Relaxed surfaces of NHf2Pb2 (P-3m1)

Miller indices refer to the conventional cell with roughly a = 3.3 Å, c = 10.3 Å. A slab's termination, or an adsorbate's site, needn't be the most stable one. Unless it was free, the lattice is the bulk crystal's, which may come from another functional.

A (0001) slab (2 Hf, 1 N and 2 Pb atoms), relaxed in r2SCAN:
5
Lattice="3.3132 0 0 -1.6566 2.8693 0 0 0 22.6446" pbc="T T F"
Pb 0 1.913 7.506
Hf 1.657 0.956 10.132
N 0 0 11.322
Hf 0 1.913 12.512
Pb 1.657 0.956 15.138
